Relaxed structures from a DFT study of As on Si's site at the triple Shockley stacking fault (5,3) on (0001) in SiC (P63mc); 4H polytype

They can include metastable forms, forms that only their symmetry keeps from distorting, and reference structures, such as a clean host or a free molecule. Many lattices were held, and may come from another functional. Learned potentials proposed many of the starting structures, and made any amorphous part.

A periodic cell with the fault and a point defect at one site (1 As, 144 C and 143 Si atoms, charge +1), relaxed in r2SCAN:
288
Lattice="9.2277 -5.3276 0 0 10.6552 0 -1.538 -0.8879 30.1988" pbc="T T T"
Si 4.614 -2.664 0.009
Si 7.69 -2.664 0.008
Si 0 0 0.008
Si 3.076 0 0.008
Si 6.152 0 0.008
Si 1.538 2.663 0.009
Si 4.614 2.664 0.009
Si 7.69 2.663 0.009
Si 0 5.327 0.008
Si 3.076 5.327 0.008
Si 6.152 5.327 0.008
Si 1.538 7.991 0.008
C 4.614 -2.664 1.901
C 7.69 -2.664 1.901
C 0.001 0 1.901
C 3.076 0 1.901
C 6.152 0 1.901
C 1.538 2.664 1.901
C 4.614 2.664 1.901
C 7.69 2.664 1.901
C 0.001 5.327 1.901
C 3.076 5.327 1.901
C 6.152 5.327 1.901
C 1.539 7.991 1.901
Si 6.152 -3.552 2.523
Si 1.538 -0.888 2.523
Si 4.614 -0.888 2.523
Si 7.69 -0.888 2.523
Si 0 1.776 2.523
Si 3.076 1.776 2.523
Si 6.152 1.776 2.523
Si 1.538 4.439 2.523
Si 4.614 4.439 2.523
Si 7.69 4.439 2.523
Si 0.001 7.103 2.523
Si 3.076 7.103 2.523
C 6.152 -3.552 4.412
C 1.538 -0.889 4.412
C 4.614 -0.889 4.412
C 7.69 -0.888 4.412
C 0 1.775 4.412
C 3.076 1.775 4.412
C 6.152 1.775 4.412
C 1.538 4.439 4.412
C 4.614 4.439 4.412
C 7.69 4.439 4.412
C 0 7.103 4.412
C 3.076 7.103 4.412
Si 7.69 -4.44 5.039
Si 3.076 -1.777 5.038
Si 6.152 -1.777 5.038
Si 1.538 0.887 5.038
Si 4.614 0.887 5.038
Si 7.69 0.887 5.039
Si 0 3.551 5.038
Si 3.076 3.551 5.038
Si 6.152 3.551 5.038
Si 1.538 6.215 5.039
Si 4.614 6.215 5.038
Si 0 8.879 5.038
C 7.689 -4.441 6.935
C 3.075 -1.777 6.935
C 6.151 -1.777 6.935
C 1.537 0.887 6.935
C 4.613 0.887 6.935
C 7.689 0.887 6.935
C 0 3.551 6.935
C 3.075 3.551 6.935
C 6.151 3.551 6.935
C 1.537 6.215 6.935
C 4.613 6.215 6.935
C -0.001 8.878 6.935
Si 6.151 -3.553 7.553
Si 1.537 -0.889 7.552
Si 4.613 -0.889 7.552
Si 7.689 -0.889 7.553
Si -0.001 1.775 7.552
Si 3.075 1.775 7.551
Si 6.152 1.775 7.552
Si 1.537 4.439 7.552
Si 4.613 4.439 7.552
Si 7.689 4.439 7.553
Si -0.001 7.103 7.553
Si 3.075 7.103 7.553
C 6.151 -3.553 9.447
C 1.536 -0.889 9.446
C 4.614 -0.889 9.446
C 7.69 -0.89 9.446
C -0.001 1.775 9.446
C 3.075 1.775 9.445
C 6.152 1.775 9.446
C 1.537 4.439 9.446
C 4.613 4.439 9.446
C 7.688 4.438 9.446
C -0.001 7.103 9.447
C 3.075 7.104 9.446
Si 4.613 -2.665 10.066
Si 7.689 -2.665 10.066
Si -0.003 -0.002 10.063
Si 3.075 -0.002 10.06
Si 6.153 -0.002 10.063
Si 1.536 2.664 10.06
Si 4.614 2.664 10.06
Si 7.689 2.663 10.066
Si -0.001 5.327 10.066
Si 3.075 5.329 10.063
Si 6.151 5.327 10.066
Si 1.537 7.99 10.066
C 4.613 -2.664 11.961
C 7.69 -2.665 11.961
C -0.004 -0.003 11.96
C 3.075 -0.001 11.96
C 6.155 -0.003 11.96
C 1.537 2.664 11.96
C 4.614 2.664 11.96
C 7.689 2.663 11.961
C 0 5.327 11.961
C 3.075 5.331 11.96
C 6.151 5.327 11.961
C 1.537 7.991 11.961
Si 7.687 -4.439 12.582
Si 3.075 -1.78 12.582
Si 6.152 -1.779 12.582
Si 1.532 0.884 12.553
Si 4.619 0.884 12.553
Si 7.692 0.888 12.582
Si -0.004 3.553 12.582
Si 3.076 3.557 12.554
Si 6.155 3.553 12.582
Si 1.536 6.217 12.582
Si 4.615 6.217 12.582
Si -0.001 8.876 12.582
C 7.688 -4.441 14.475
C 3.076 -1.777 14.476
C 6.155 -1.777 14.475
C 1.504 0.868 14.462
C 4.649 0.868 14.462
C 7.692 0.886 14.475
C 0 3.552 14.476
C 3.077 3.592 14.462
C 6.153 3.552 14.476
C 1.539 6.218 14.475
C 4.614 6.218 14.475
C -0.002 8.879 14.475
Si 6.152 -3.552 15.107
Si 1.534 -0.917 15.113
Si 4.619 -0.917 15.113
Si 7.688 -0.887 15.108
Si -0.027 1.787 15.113
As 3.076 1.776 15.104
Si 6.18 1.787 15.113
Si 7.692 4.441 15.108
Si 1.516 4.458 15.113
Si 4.638 4.458 15.113
Si 0 7.104 15.107
Si 3.076 7.101 15.108
C 6.153 -3.551 16.991
C 1.539 -0.888 16.992
C 4.615 -0.888 16.992
C 7.69 -0.887 16.991
C 0 1.777 16.992
C 3.077 1.776 17.032
C 6.154 1.777 16.992
C 1.538 4.441 16.992
C 4.616 4.441 16.991
C 7.692 4.441 16.991
C 0.001 7.104 16.991
C 3.077 7.103 16.991
Si 4.615 -2.668 17.631
Si 7.686 -2.661 17.632
Si -0.001 -0.001 17.632
Si 3.077 -0.026 17.644
Si 6.155 -0.001 17.632
Si 1.516 2.677 17.644
Si 4.638 2.678 17.644
Si 7.695 2.666 17.632
Si -0.003 5.331 17.632
Si 3.077 5.331 17.631
Si 6.157 5.331 17.632
Si 1.539 7.987 17.631
C 4.616 -2.663 19.517
C 7.691 -2.663 19.517
C 0.001 0.001 19.516
C 3.077 0.001 19.52
C 6.153 0.001 19.517
C 1.539 2.665 19.52
C 4.615 2.664 19.52
C 7.691 2.664 19.517
C 0.001 5.328 19.517
C 3.077 5.328 19.516
C 6.153 5.328 19.517
C 1.539 7.992 19.517
Si 6.153 -3.551 20.149
Si 7.691 -0.888 20.149
Si 7.691 4.44 20.149
Si 0.001 7.104 20.149
Si 3.077 7.105 20.149
Si 1.536 -0.889 20.151
Si 4.618 -0.889 20.151
Si -0.002 1.775 20.151
Si 3.077 1.776 20.152
Si 6.156 1.775 20.151
Si 1.539 4.444 20.151
Si 4.615 4.444 20.151
C 6.152 -3.552 22.029
C 1.538 -0.888 22.029
C 4.614 -0.888 22.029
C 7.69 -0.888 22.029
C 0 1.776 22.029
C 3.076 1.776 22.029
C 6.152 1.776 22.029
C 1.538 4.44 22.029
C 4.614 4.44 22.029
C 7.69 4.44 22.029
C 0 7.104 22.029
C 3.076 7.103 22.029
Si 7.69 -4.44 22.661
Si 3.076 -1.776 22.661
Si 6.152 -1.776 22.661
Si 1.538 0.888 22.661
Si 4.615 0.888 22.661
Si 7.691 0.888 22.661
Si 0 3.552 22.661
Si 3.076 3.552 22.661
Si 6.152 3.552 22.661
Si 1.538 6.216 22.661
Si 4.614 6.216 22.661
Si 0 8.879 22.661
C 7.69 -4.44 24.542
C 3.076 -1.776 24.541
C 6.152 -1.776 24.542
C 1.539 0.888 24.541
C 4.614 0.888 24.542
C 7.69 0.888 24.542
C 0.001 3.552 24.541
C 3.076 3.552 24.542
C 6.152 3.552 24.541
C 1.538 6.216 24.542
C 4.614 6.216 24.542
C 0 8.879 24.542
Si 4.614 -2.664 25.176
Si 7.69 -2.664 25.176
Si 0.001 0 25.176
Si 3.077 0 25.176
Si 6.152 0 25.176
Si 1.539 2.664 25.176
Si 4.615 2.664 25.176
Si 7.69 2.664 25.176
Si 0.001 5.328 25.176
Si 3.076 5.328 25.176
Si 6.152 5.328 25.176
Si 1.539 7.991 25.176
C 4.614 -2.664 27.065
C 7.69 -2.664 27.065
C 0.001 0 27.065
C 3.076 0 27.065
C 6.152 0 27.065
C 1.539 2.664 27.065
C 4.614 2.664 27.065
C 7.69 2.664 27.065
C 0.001 5.327 27.065
C 3.076 5.327 27.065
C 6.152 5.328 27.065
C 1.539 7.991 27.065
Si 7.69 -4.44 27.691
Si 3.076 -1.776 27.692
Si 6.152 -1.776 27.692
Si 1.539 0.888 27.692
Si 4.614 0.888 27.692
Si 7.69 0.888 27.691
Si 0 3.552 27.692
Si 3.076 3.552 27.691
Si 6.152 3.552 27.692
Si 1.538 6.215 27.691
Si 4.614 6.215 27.692
Si 0.001 8.879 27.691
C 7.69 -4.44 29.576
C 3.076 -1.776 29.576
C 6.152 -1.776 29.576
C 1.538 0.888 29.576
C 4.614 0.888 29.576
C 7.69 0.888 29.576
C 0 3.551 29.576
C 3.076 3.551 29.576
C 6.152 3.551 29.576
C 1.538 6.215 29.576
C 4.614 6.215 29.576
C 0.001 8.879 29.576

A periodic cell with the fault and a point defect at one site (1 As, 144 C and 143 Si atoms, charge +1), relaxed in r2SCAN:
288
Lattice="9.2277 -5.3276 0 0 10.6552 0 -1.538 -0.8879 30.1988" pbc="T T T"
Si 4.614 -2.665 0.011
Si 7.69 -2.664 0.011
Si 0.001 0 0.011
Si 3.076 0 0.011
Si 6.152 0 0.011
Si 1.539 2.663 0.01
Si 4.614 2.663 0.011
Si 7.69 2.663 0.011
Si 0.001 5.327 0.011
Si 3.077 5.327 0.011
Si 6.152 5.327 0.011
Si 1.538 7.991 0.011
C 4.615 -2.664 1.901
C 7.691 -2.664 1.902
C 0.001 0 1.901
C 3.077 0 1.901
C 6.153 0 1.901
C 1.539 2.664 1.901
C 4.615 2.664 1.901
C 7.691 2.664 1.901
C 0.001 5.327 1.901
C 3.077 5.328 1.901
C 6.153 5.327 1.901
C 1.539 7.991 1.902
Si 6.153 -3.552 2.525
Si 1.539 -0.888 2.525
Si 4.615 -0.888 2.525
Si 7.691 -0.888 2.525
Si 0.001 1.776 2.525
Si 3.077 1.776 2.525
Si 6.153 1.776 2.525
Si 1.539 4.44 2.525
Si 4.615 4.44 2.525
Si 7.69 4.439 2.525
Si 0.001 7.103 2.525
Si 3.077 7.103 2.525
C 6.152 -3.552 4.412
C 1.538 -0.889 4.412
C 4.614 -0.889 4.412
C 7.69 -0.889 4.412
C 0 1.775 4.412
C 3.076 1.775 4.412
C 6.152 1.775 4.412
C 1.538 4.439 4.412
C 4.614 4.439 4.412
C 7.69 4.439 4.412
C 0 7.103 4.412
C 3.076 7.103 4.412
Si 7.69 -4.44 5.04
Si 3.076 -1.777 5.041
Si 6.152 -1.777 5.04
Si 1.538 0.887 5.041
Si 4.614 0.887 5.041
Si 7.69 0.887 5.041
Si 0 3.551 5.04
Si 3.076 3.551 5.04
Si 6.152 3.551 5.04
Si 1.538 6.215 5.04
Si 4.614 6.215 5.041
Si 0 8.879 5.04
C 7.69 -4.441 6.935
C 3.076 -1.777 6.935
C 6.152 -1.777 6.935
C 1.538 0.887 6.935
C 4.614 0.887 6.935
C 7.69 0.887 6.935
C 0 3.551 6.935
C 3.076 3.55 6.935
C 6.152 3.551 6.935
C 1.538 6.214 6.935
C 4.614 6.214 6.935
C 0 8.878 6.935
Si 6.152 -3.553 7.555
Si 1.538 -0.889 7.555
Si 4.614 -0.889 7.555
Si 7.69 -0.889 7.555
Si 0 1.775 7.555
Si 3.076 1.775 7.555
Si 6.152 1.775 7.555
Si 1.538 4.439 7.555
Si 4.614 4.439 7.555
Si 7.69 4.439 7.554
Si 0 7.102 7.555
Si 3.076 7.102 7.555
C 6.152 -3.553 9.446
C 1.538 -0.889 9.446
C 4.614 -0.889 9.446
C 7.689 -0.889 9.447
C 0 1.775 9.446
C 3.076 1.775 9.447
C 6.151 1.775 9.446
C 1.538 4.439 9.446
C 4.613 4.439 9.447
C 7.69 4.439 9.446
C 0 7.103 9.447
C 3.076 7.103 9.446
Si 4.614 -2.665 10.066
Si 7.69 -2.664 10.066
Si 0 -0.001 10.065
Si 3.076 -0.001 10.066
Si 6.152 -0.001 10.067
Si 1.538 2.664 10.066
Si 4.613 2.663 10.066
Si 7.689 2.663 10.066
Si 0 5.327 10.066
Si 3.076 5.327 10.067
Si 6.151 5.327 10.066
Si 1.538 7.99 10.066
C 4.615 -2.665 11.96
C 7.69 -2.664 11.96
C 0.001 -0.001 11.96
C 3.077 -0.001 11.961
C 6.152 -0.001 11.961
C 1.538 2.664 11.96
C 4.613 2.662 11.961
C 7.69 2.663 11.96
C 0 5.328 11.961
C 3.076 5.327 11.961
C 6.152 5.326 11.96
C 1.539 7.99 11.96
Si 7.689 -4.44 12.574
Si 3.078 -1.778 12.577
Si 6.152 -1.776 12.58
Si 1.54 0.888 12.574
Si 4.615 0.887 12.58
Si 7.69 0.887 12.58
Si 6.15 3.55 12.577
Si 0 3.553 12.577
Si 3.077 3.551 12.58
Si 1.539 6.215 12.58
Si 4.614 6.215 12.58
Si 0.001 8.877 12.574
C 7.69 -4.44 14.474
C 3.08 -1.779 14.474
C 6.153 -1.777 14.475
C 1.539 0.887 14.474
C 4.614 0.887 14.476
C 7.69 0.887 14.476
C 6.149 3.549 14.475
C 0.001 3.555 14.474
C 3.076 3.551 14.475
C 1.539 6.215 14.476
C 4.615 6.214 14.476
C 0.001 8.878 14.474
Si 6.15 -3.551 15.096
Si 1.544 -0.892 15.067
Si 4.617 -0.888 15.096
Si 7.688 -0.887 15.096
Si 0.001 1.781 15.067
Si 3.08 1.777 15.096
Si 6.152 1.772 15.096
Si 1.541 4.44 15.096
Si 4.612 4.44 15.096
Si 7.685 4.436 15.067
Si 0.001 7.099 15.096
Si 3.077 7.1 15.096
C 6.153 -3.553 16.99
C 1.574 -0.909 16.974
C 4.617 -0.891 16.988
C 7.691 -0.886 16.988
C 0.002 1.815 16.974
C 3.077 1.775 16.99
C 6.15 1.774 16.988
C 1.538 4.442 16.988
C 4.612 4.437 16.988
C 7.656 4.419 16.973
C 0.001 7.103 16.99
C 3.08 7.102 16.988
Si 4.614 -2.663 17.626
Si 7.669 -2.647 17.631
As 0.001 -0.001 17.621
Si 3.104 0.009 17.631
Si 6.153 -0.001 17.625
Si 7.685 2.635 17.631
Si 1.561 2.682 17.63
Si 4.617 2.664 17.626
Si 0.001 5.325 17.626
Si 3.077 5.327 17.625
Si 6.126 5.336 17.63
Si 1.544 7.962 17.631
C 4.615 -2.665 19.515
C 7.69 -2.664 19.516
C 3.078 0 19.516
C 6.153 -0.001 19.515
C 1.54 2.664 19.515
C 4.615 2.663 19.515
C 7.691 2.662 19.515
C 0.001 5.328 19.515
C 3.077 5.327 19.515
C 6.152 5.327 19.515
C 1.539 7.99 19.516
C 0.001 0 19.557
Si 4.619 -0.891 20.149
Si 7.69 -0.884 20.149
Si 6.149 1.772 20.149
Si 1.539 4.444 20.149
Si 4.61 4.437 20.149
Si 3.081 7.1 20.149
Si 6.15 -3.551 20.151
Si 1.562 -0.902 20.161
Si 0.001 1.802 20.161
Si 3.08 1.777 20.151
Si 7.668 4.426 20.161
Si 0.001 7.1 20.151
C 6.152 -3.553 22.029
C 1.538 -0.889 22.031
C 4.614 -0.889 22.028
C 7.69 -0.889 22.028
C 0 1.774 22.031
C 3.076 1.775 22.028
C 6.152 1.775 22.028
C 1.538 4.439 22.028
C 4.614 4.439 22.028
C 7.69 4.439 22.032
C 0 7.102 22.029
C 3.076 7.103 22.028
Si 7.688 -4.439 22.664
Si 3.079 -1.779 22.664
Si 6.153 -1.776 22.662
Si 1.541 0.889 22.665
Si 4.614 0.887 22.662
Si 7.689 0.887 22.663
Si 6.148 3.549 22.665
Si 0 3.554 22.664
Si 3.076 3.551 22.662
Si 1.539 6.215 22.663
Si 4.614 6.214 22.663
Si 0 8.876 22.664
C 7.69 -4.441 24.542
C 3.076 -1.777 24.542
C 6.152 -1.777 24.541
C 1.538 0.887 24.542
C 4.614 0.887 24.541
C 7.69 0.887 24.542
C 0 3.551 24.542
C 3.076 3.551 24.542
C 6.152 3.551 24.542
C 1.538 6.215 24.542
C 4.614 6.215 24.542
C 0 8.879 24.542
Si 4.615 -2.665 25.179
Si 7.69 -2.664 25.179
Si 0 -0.001 25.179
Si 3.077 -0.001 25.179
Si 6.152 -0.001 25.179
Si 1.539 2.664 25.179
Si 4.614 2.663 25.179
Si 7.69 2.663 25.179
Si 0 5.327 25.179
Si 3.076 5.327 25.179
Si 6.152 5.327 25.179
Si 1.539 7.991 25.179
C 4.614 -2.665 27.066
C 7.69 -2.664 27.066
C 0 -0.001 27.066
C 3.076 -0.001 27.066
C 6.152 -0.001 27.066
C 1.538 2.663 27.066
C 4.614 2.663 27.065
C 7.69 2.663 27.066
C 0 5.327 27.066
C 3.076 5.327 27.066
C 6.152 5.327 27.066
C 1.538 7.991 27.066
Si 7.69 -4.44 27.694
Si 3.076 -1.777 27.694
Si 6.152 -1.777 27.694
Si 1.538 0.887 27.694
Si 4.614 0.887 27.694
Si 7.69 0.887 27.694
Si 0 3.551 27.694
Si 3.076 3.551 27.694
Si 6.152 3.551 27.694
Si 1.538 6.215 27.694
Si 4.614 6.215 27.694
Si 0 8.879 27.694
C 7.69 -4.44 29.576
C 3.076 -1.776 29.577
C 6.152 -1.776 29.577
C 1.539 0.887 29.576
C 4.614 0.887 29.576
C 7.69 0.887 29.576
C 0.001 3.551 29.576
C 3.077 3.551 29.576
C 6.152 3.551 29.576
C 1.538 6.215 29.576
C 4.615 6.215 29.576
C 0.001 8.879 29.576

A periodic cell with the fault and a point defect at one site (1 As, 144 C and 143 Si atoms, charge +1), relaxed in r2SCAN:
288
Lattice="9.2277 -5.3276 0 0 10.6552 0 -1.538 -0.8879 30.1988" pbc="T T T"
Si 4.613 -2.665 0.006
Si 7.689 -2.665 0.006
Si -0.001 -0.001 0.006
Si 3.075 -0.001 0.006
Si 6.151 -0.001 0.006
Si 1.537 2.663 0.006
Si 4.613 2.663 0.006
Si 7.689 2.663 0.006
Si -0.001 5.327 0.006
Si 3.075 5.327 0.005
Si 6.151 5.327 0.006
Si 1.537 7.99 0.006
C 4.614 -2.665 1.901
C 7.69 -2.665 1.901
C 0 -0.001 1.901
C 3.076 -0.001 1.901
C 6.152 -0.001 1.901
C 1.538 2.663 1.901
C 4.614 2.663 1.901
C 7.69 2.663 1.901
C 0 5.326 1.901
C 3.076 5.326 1.9
C 6.152 5.327 1.901
C 1.538 7.99 1.901
Si 6.152 -3.553 2.52
Si 1.538 -0.889 2.52
Si 4.614 -0.889 2.52
Si 7.69 -0.889 2.52
Si 0 1.775 2.52
Si 3.076 1.775 2.52
Si 6.152 1.775 2.52
Si 1.538 4.439 2.52
Si 4.614 4.439 2.52
Si 7.69 4.439 2.52
Si 0 7.102 2.52
Si 3.076 7.102 2.52
C 6.152 -3.553 4.411
C 1.538 -0.889 4.411
C 4.614 -0.889 4.411
C 7.69 -0.889 4.411
C 0 1.775 4.411
C 3.076 1.775 4.411
C 6.152 1.775 4.411
C 1.538 4.439 4.411
C 4.614 4.439 4.411
C 7.69 4.438 4.411
C 0 7.102 4.411
C 3.076 7.102 4.411
Si 7.689 -4.441 5.035
Si 3.076 -1.777 5.035
Si 6.152 -1.777 5.036
Si 1.538 0.887 5.034
Si 4.614 0.887 5.035
Si 7.69 0.887 5.037
Si 0 3.551 5.035
Si 3.076 3.551 5.035
Si 6.152 3.55 5.035
Si 1.538 6.215 5.036
Si 4.614 6.214 5.036
Si 0 8.878 5.035
C 7.689 -4.441 6.934
C 3.076 -1.777 6.934
C 6.153 -1.777 6.934
C 1.538 0.887 6.933
C 4.614 0.886 6.934
C 7.69 0.887 6.935
C 0 3.551 6.934
C 3.076 3.552 6.934
C 6.151 3.55 6.934
C 1.538 6.216 6.934
C 4.614 6.215 6.935
C -0.001 8.878 6.934
Si 1.537 -0.89 7.545
Si 4.615 -0.89 7.548
Si -0.001 1.775 7.545
Si 3.077 1.775 7.545
Si 1.538 4.441 7.548
Si 7.688 4.438 7.548
Si 6.151 -3.553 7.552
Si 7.69 -0.889 7.552
Si 6.152 1.775 7.551
Si 4.614 4.439 7.551
Si -0.001 7.102 7.551
Si 3.076 7.102 7.551
C 6.152 -3.552 9.446
C 1.537 -0.889 9.444
C 4.617 -0.891 9.445
C 7.691 -0.889 9.446
C -0.001 1.776 9.444
C 3.077 1.776 9.445
C 6.152 1.775 9.446
C 1.538 4.443 9.445
C 4.613 4.439 9.446
C 7.686 4.437 9.445
C 0 7.104 9.446
C 3.076 7.103 9.446
Si -0.005 -0.004 10.039
Si 3.081 -0.004 10.038
Si 1.538 2.669 10.038
Si 4.614 -2.667 10.067
Si 7.686 -2.662 10.067
Si 6.155 0 10.067
Si 4.618 2.665 10.067
Si 7.689 2.661 10.067
Si -0.002 5.329 10.067
Si 3.078 5.329 10.067
Si 6.149 5.328 10.067
Si 1.538 7.987 10.066
C -0.034 -0.02 11.947
C 3.111 -0.02 11.946
C 1.539 2.704 11.946
C 4.617 -2.665 11.96
C 7.689 -2.663 11.961
C 6.154 -0.002 11.959
C 4.615 2.665 11.961
C 7.687 2.663 11.96
C 0.001 5.33 11.96
C 3.076 5.33 11.96
C 6.15 5.326 11.96
C 1.539 7.99 11.961
Si 7.663 -4.429 12.598
Si 3.081 -1.805 12.598
Si 6.15 -1.774 12.593
As 1.539 0.888 12.59
Si 4.642 0.899 12.598
Si 7.69 0.888 12.592
Si -0.022 3.57 12.598
Si 3.099 3.57 12.598
Si 6.155 3.553 12.594
Si 1.539 6.213 12.594
Si 4.615 6.216 12.592
Si -0.004 8.85 12.598
C 7.689 -4.439 14.478
C 3.077 -1.777 14.478
C 6.152 -1.775 14.477
C 1.539 0.888 14.52
C 4.615 0.888 14.477
C 7.691 0.889 14.477
C 0 3.553 14.478
C 3.077 3.553 14.478
C 6.153 3.553 14.478
C 1.539 6.215 14.477
C 4.615 6.216 14.477
C 0 8.879 14.478
Si 6.148 -3.549 15.113
Si 1.539 -0.915 15.126
Si 4.617 -0.889 15.113
Si 7.686 -0.885 15.113
Si -0.023 1.79 15.125
Si 3.1 1.79 15.125
Si 6.157 1.778 15.113
Si 1.538 4.443 15.113
Si 4.619 4.443 15.113
Si 7.688 4.439 15.113
Si 0.001 7.099 15.113
Si 3.077 7.099 15.113
C 6.153 -3.551 16.992
C 1.539 -0.887 16.995
C 4.615 -0.887 16.992
C 7.691 -0.887 16.992
C 0.001 1.777 16.995
C 3.077 1.777 16.995
C 6.153 1.777 16.992
C 1.539 4.44 16.992
C 4.615 4.441 16.992
C 7.691 4.441 16.991
C 0.001 7.104 16.992
C 3.077 7.104 16.992
Si 4.615 -2.663 17.631
Si 7.688 -2.661 17.633
Si -0.002 0 17.632
Si 3.079 0 17.632
Si 6.153 0.001 17.63
Si 1.539 2.668 17.633
Si 4.618 2.667 17.633
Si 7.691 2.665 17.63
Si 0.001 5.328 17.631
Si 3.077 5.329 17.631
Si 6.153 5.329 17.631
Si 1.539 7.989 17.633
C 4.615 -2.663 19.516
C 7.691 -2.663 19.517
C 0.001 0.001 19.516
C 3.077 0.001 19.516
C 6.152 0.001 19.516
C 1.539 2.665 19.517
C 4.615 2.665 19.517
C 7.69 2.665 19.516
C 0.001 5.329 19.516
C 3.076 5.329 19.516
C 6.153 5.328 19.516
C 1.538 7.993 19.517
Si 6.152 -3.551 20.147
Si 1.538 -0.887 20.148
Si 4.615 -0.887 20.147
Si 7.69 -0.887 20.147
Si 0.001 1.777 20.148
Si 3.076 1.777 20.148
Si 6.153 1.777 20.147
Si 1.538 4.441 20.147
Si 4.614 4.441 20.147
Si 7.69 4.44 20.148
Si 0 7.104 20.148
Si 3.077 7.105 20.147
C 6.151 -3.552 22.028
C 1.537 -0.888 22.028
C 4.613 -0.888 22.028
C 7.689 -0.888 22.028
C -0.001 1.776 22.028
C 3.075 1.776 22.028
C 6.151 1.776 22.028
C 1.537 4.44 22.028
C 4.613 4.44 22.029
C 7.689 4.44 22.028
C -0.001 7.103 22.028
C 3.075 7.103 22.028
Si 7.689 -4.44 22.659
Si 3.075 -1.776 22.658
Si 6.151 -1.776 22.658
Si 1.537 0.888 22.659
Si 4.613 0.888 22.658
Si 7.689 0.888 22.659
Si -0.001 3.552 22.658
Si 3.075 3.551 22.658
Si 6.151 3.552 22.658
Si 1.537 6.216 22.658
Si 4.613 6.216 22.659
Si -0.001 8.879 22.658
C 7.689 -4.44 24.541
C 3.075 -1.776 24.541
C 6.151 -1.776 24.541
C 1.537 0.887 24.542
C 4.613 0.887 24.541
C 7.689 0.887 24.541
C -0.001 3.551 24.541
C 3.075 3.551 24.541
C 6.151 3.551 24.541
C 1.537 6.215 24.541
C 4.613 6.215 24.541
C -0.001 8.879 24.541
Si 4.613 -2.664 25.174
Si 7.689 -2.664 25.174
Si -0.001 0 25.174
Si 3.075 0 25.174
Si 6.151 -0.001 25.174
Si 1.537 2.664 25.174
Si 4.613 2.663 25.174
Si 7.689 2.663 25.174
Si -0.001 5.327 25.174
Si 3.075 5.327 25.174
Si 6.151 5.327 25.174
Si 1.537 7.991 25.174
C 4.613 -2.665 27.065
C 7.689 -2.665 27.065
C -0.001 -0.001 27.065
C 3.075 -0.001 27.065
C 6.151 -0.001 27.065
C 1.537 2.663 27.065
C 4.613 2.663 27.065
C 7.689 2.663 27.065
C -0.001 5.327 27.065
C 3.075 5.327 27.065
C 6.151 5.327 27.065
C 1.537 7.991 27.065
Si 7.689 -4.441 27.689
Si 3.075 -1.777 27.689
Si 6.151 -1.777 27.689
Si 1.537 0.887 27.689
Si 4.613 0.887 27.689
Si 7.689 0.887 27.689
Si -0.001 3.551 27.689
Si 3.075 3.551 27.689
Si 6.151 3.551 27.689
Si 1.537 6.215 27.689
Si 4.613 6.215 27.689
Si -0.001 8.878 27.689
C 7.689 -4.44 29.576
C 3.075 -1.777 29.576
C 6.151 -1.777 29.576
C 1.537 0.887 29.576
C 4.613 0.887 29.576
C 7.689 0.887 29.576
C -0.001 3.551 29.576
C 3.075 3.551 29.576
C 6.151 3.551 29.576
C 1.537 6.215 29.576
C 4.613 6.215 29.576
C -0.001 8.878 29.576
